Relaxed point defects in GeCo4Fe5 (R-3m)

Each is one defect in a periodic cell, named by the atoms that it adds and removes. Nearby atoms may have rearranged, and its site needn't be the most stable one. Unless it was free, the lattice is the bulk crystal's, which may come from another functional.

One Fe vacancy (Co28Fe34Ge7, net moment 138.7 μB), relaxed in r2SCAN:
69
Lattice="-2.0067 -5.7929 8.2099 -6.0202 -1.1586 -8.2099 4.0135 -4.6343 -8.2099" pbc="T T T"
Co -2.007 -5.793 -13.921
Co -2.007 -5.793 -11.479
Co -2.004 -8.115 -10.701
Co -4.019 -4.634 -10.701
Co 0.003 -4.63 -10.701
Fe -3.947 -6.914 -9.826
Fe -0.066 -6.913 -9.826
Fe -2.008 -3.552 -9.826
Co -4.003 -9.259 -9.049
Co 1.993 -5.789 -9.049
Co -4.01 -2.331 -9.049
Ge -2.005 -8.028 -8.233
Ge -3.943 -4.678 -8.233
Ge -0.073 -4.674 -8.233
Co -4.033 -6.966 -7.344
Co 0.022 -6.961 -7.344
Co -2.01 -3.452 -7.344
Fe -4.018 -9.276 -6.554
Fe -2.007 -5.793 -6.632
Fe 2.015 -5.793 -6.554
Fe -4.018 -2.31 -6.554
Co -2.009 -8.104 -5.733
Co -4.008 -4.636 -5.733
Co -0.004 -4.639 -5.733
Fe -2.001 -10.417 -4.922
Fe -4.014 -6.956 -4.911
Fe 0.004 -6.949 -4.911
Fe -6.014 -3.486 -4.922
Fe -2.011 -3.473 -4.911
Fe 1.995 -3.476 -4.922
Fe -4.014 -9.309 -4.08
Fe 0.003 -9.264 -4.1
Fe -6.018 -5.798 -4.1
Fe -2.007 -5.793 -4.123
Fe 2.042 -5.774 -4.08
Fe -4.048 -2.296 -4.08
Fe -0.006 -2.317 -4.1
Fe -6.018 -8.114 -3.286
Fe -2.005 -8.106 -3.29
Fe 2.009 -8.107 -3.286
Fe -4.011 -4.638 -3.29
Fe -0.005 -4.635 -3.29
Fe -2.011 -1.159 -3.286
Co -4.011 -6.971 -2.475
Co 0.016 -6.94 -2.475
Co -2.025 -3.468 -2.475
Fe -2.007 -5.793 -1.65
Fe 0 -9.264 -1.644
Fe -6.016 -5.796 -1.644
Fe -0.005 -2.319 -1.644
Co -2.013 -8.12 -0.841
Co -4.019 -4.624 -0.841
Co 0.011 -4.635 -0.841
Ge -0.003 -6.958 0.001
Ge -4.018 -6.946 0.001
Ge -2 -3.475 0.001
Ge 0 0 -0.001
Co -0.017 -9.283 0.844
Co -6.024 -5.771 0.844
Co 0.021 -2.325 0.844
Co -2.007 -5.793 0.85
Fe -2.006 -8.11 1.653
Fe -4.014 -4.635 1.653
Fe 0 -4.634 1.653
Co 0 -6.957 2.489
Co -4.018 -6.949 2.489
Co -2.002 -3.473 2.489
Fe -2.007 -5.793 3.297
Co -2.007 -5.793 5.734

One Co vacancy (Co27Fe35Ge7, net moment 138.5 μB), relaxed in r2SCAN:
69
Lattice="-2.0067 -5.7929 8.2099 -6.0202 -1.1586 -8.2099 4.0135 -4.6343 -8.2099" pbc="T T T"
Ge -2.007 -5.793 -16.416
Co -2.007 -5.793 -13.931
Fe -2.007 -5.793 -11.445
Co -2.004 -8.122 -10.702
Co -4.025 -4.631 -10.702
Co 0.009 -4.626 -10.702
Fe -3.951 -6.916 -9.834
Fe -0.062 -6.915 -9.834
Fe -2.008 -3.547 -9.834
Co -4.003 -9.261 -9.053
Co 1.995 -5.788 -9.053
Co -4.012 -2.33 -9.053
Ge -2.005 -8.02 -8.242
Ge -3.937 -4.681 -8.242
Ge -0.079 -4.677 -8.242
Co -4.035 -6.967 -7.349
Co 0.024 -6.962 -7.349
Co -2.01 -3.449 -7.349
Fe -4.018 -9.275 -6.558
Fe -2.007 -5.793 -6.633
Fe 2.014 -5.794 -6.558
Fe -4.016 -2.311 -6.558
Co -2.006 -8.104 -5.741
Co -4.009 -4.638 -5.741
Co -0.005 -4.637 -5.741
Fe -2.01 -10.422 -4.921
Fe -4.014 -6.957 -4.916
Fe 0.005 -6.949 -4.916
Fe -6.014 -3.476 -4.921
Fe -2.012 -3.472 -4.916
Fe 2.004 -3.482 -4.921
Fe -4.015 -9.276 -4.096
Fe 0.002 -9.265 -4.103
Fe -6.018 -5.796 -4.103
Fe -2.007 -5.793 -4.128
Fe 2.014 -5.79 -4.096
Fe -4.019 -2.312 -4.096
Fe -0.004 -2.317 -4.103
Fe -6.018 -8.112 -3.29
Fe -2.005 -8.104 -3.296
Fe 2.007 -8.108 -3.29
Fe -4.009 -4.639 -3.296
Fe -0.006 -4.636 -3.296
Fe -2.009 -1.159 -3.29
Co -4.011 -6.967 -2.476
Co 0.012 -6.941 -2.476
Co -2.022 -3.47 -2.476
Fe -2.007 -5.793 -1.653
Fe 0.005 -9.262 -1.646
Fe -6.016 -5.801 -1.646
Fe -0.009 -2.317 -1.646
Co -2.011 -8.119 -0.844
Co -4.019 -4.626 -0.844
Co 0.01 -4.634 -0.844
Ge -0.003 -6.958 -0.001
Ge -4.018 -6.946 -0.001
Ge -2 -3.475 -0.001
Co -0.019 -9.283 0.841
Co -6.023 -5.769 0.841
Co -2.007 -5.793 0.845
Co 0.022 -2.326 0.841
Fe -2.006 -8.111 1.65
Fe -4.014 -4.634 1.65
Fe 0 -4.634 1.65
Co -0.004 -6.955 2.483
Co -4.015 -6.946 2.483
Co -2.001 -3.478 2.483
Fe -2.007 -5.793 3.295
Co -2.007 -5.793 5.732

One Ge vacancy (Co28Fe35Ge6, net moment 142.4 μB), relaxed in r2SCAN:
69
Lattice="-2.0067 -5.7929 8.2099 -6.0202 -1.1586 -8.2099 4.0135 -4.6343 -8.2099" pbc="T T T"
Co -2.01 -5.795 -13.989
Fe -2.014 -5.796 -11.504
Co -2.007 -8.113 -10.7
Co -4.02 -4.635 -10.679
Co -0.008 -4.637 -10.694
Fe -4.013 -6.959 -9.866
Fe -0.004 -6.952 -9.861
Fe -2.013 -3.478 -9.86
Co -2.03 -5.786 -9.054
Co 2.034 -5.764 -9.051
Co -4.045 -2.283 -9.051
Co -4.012 -9.323 -9.042
Ge -2.005 -8.108 -8.216
Ge -4.092 -4.596 -8.18
Ge -0.012 -4.639 -8.211
Co 0.016 -6.96 -7.371
Co -4.017 -6.947 -7.372
Co -2.025 -3.48 -7.369
Fe -4.019 -9.257 -6.568
Fe -2.001 -5.799 -6.565
Fe 2.056 -5.835 -6.582
Fe -4.065 -2.358 -6.581
Co -2.008 -8.115 -5.734
Co -4.003 -4.646 -5.719
Co 0.011 -4.645 -5.737
Fe -6.02 -3.477 -4.977
Fe -2.013 -10.436 -4.926
Fe -4.019 -6.954 -4.919
Fe 0 -6.958 -4.919
Fe -2.002 -3.479 -4.913
Fe 2.005 -3.48 -4.921
Fe -4.02 -9.276 -4.113
Fe -0.002 -9.281 -4.104
Fe -6.024 -5.791 -4.11
Fe -2.004 -5.799 -4.107
Fe 2.015 -5.8 -4.12
Fe -4.024 -2.32 -4.118
Fe 0 -2.321 -4.085
Fe -6.027 -8.107 -3.291
Fe -2.011 -8.116 -3.298
Fe 2.009 -8.124 -3.288
Fe -4.012 -4.631 -3.292
Fe 0.004 -4.642 -3.299
Fe -2.008 -1.164 -3.29
Co -4.013 -6.954 -2.484
Co 0.002 -6.963 -2.484
Co -2.003 -3.477 -2.468
Fe -0.008 -9.268 -1.651
Fe -6.011 -5.785 -1.652
Fe -2.009 -5.797 -1.654
Fe -0.001 -2.329 -1.586
Co 0.001 -4.666 -0.863
Co -2.01 -8.115 -0.844
Co -3.996 -4.623 -0.84
Ge -0.003 -6.958 0.001
Ge -4.011 -6.947 0.001
Ge -1.927 -3.442 0.032
Co -0.003 -0.04 0.017
Co 0.027 -9.295 0.836
Co -6.056 -5.817 0.835
Co -2.004 -5.789 0.845
Fe -4.018 -4.643 1.644
Fe 0 -4.573 1.624
Fe -2.012 -8.115 1.652
Co -4.027 -6.966 2.475
Co -0.005 -6.941 2.475
Co -2.017 -3.491 2.491
Fe -2.01 -5.803 3.293
Co -2.009 -5.804 5.777
